Tetragonal AgHBr2 from first principles

This crystal was built from TlHBr2 (I4/mcm; itself a constructed crystal) by replacing Tl by Ag.

How was it computed?
Structure relaxed by HSE06 in the program VASP. Also run on that structure: rSCAN (GPAW). Relaxed separately: r2SCAN (VASP) and the machine-learned potential MACE-MPA-0.

Computing times, on virtual CPUs of a shared Intel Xeon server
Method | k-points | One run
HSE06 (VASP) | 3×3×3 | not given
r2SCAN (VASP) | 5×5×5 | not given
rSCAN (GPAW) | 5×5×5 | 3.4 min on 2 CPUs
DD-RSH-CAM (VASP) | 3×3×3 | not given
MACE-MPA-0 | n/a | under 1 s on 1 CPU
One run is the wall time to compute the 8-atom cell from scratch, at fixed geometry with those k-points, plus any analysis of its bands, orbitals and charges, which differs between methods. One run of DD-RSH-CAM (VASP) leaves out the run for its permittivity. Semilocal runs correct the energies, forces and stresses of HSE06 (VASP) for a coarse k-mesh, and a single run's time leaves them out.

A machine-learned potential finds that this structure, once disturbed, distorts and gains at least 93 meV per atom. The formation energy's elemental references include the Br2 molecule. The HSE06 k-mesh is coarse, which can put its gap about 0.05 eV off.

Where are the atoms?
Tetragonal, I4/mcm (No. 140), with a = 6.997 Å, c = 6.963 Å
H 4d (0, 1/2, 0)
Br 8h (0.171, 0.329, 0)
Ag 4a (0, 0, 1/4)

What is known of its stability?
At 0 K, HSE06 finds a vibration that is very soft or unstable.

What does the calculation predict?
Property | Method and value
Band gap (eV) | HSE06 gives 2.85, r2SCAN gives 2.03, rSCAN gives 2.05
Formation energy (eV/atom) | HSE06 gives −0.319, r2SCAN gives −0.369, MACE-MPA-0 gives −0.352
Volume per atom (Å³) | HSE06 gives 21.31, r2SCAN gives 20.65, MACE-MPA-0 gives 21.36
Harmonic-mean electron mass (m_e) | r2SCAN gives 0.240
Highest TO phonon at Γ (cm⁻¹) | MACE-MPA-0 gives 777

In HSE06 the conduction edge is mainly Ag s and Br s. Local-orbital WC in the program SIESTA disagrees on the highest TO phonon at Γ, giving 1071 cm⁻¹. LDA in the program GPAW disagrees on the volume per atom, giving 18.59 Å³.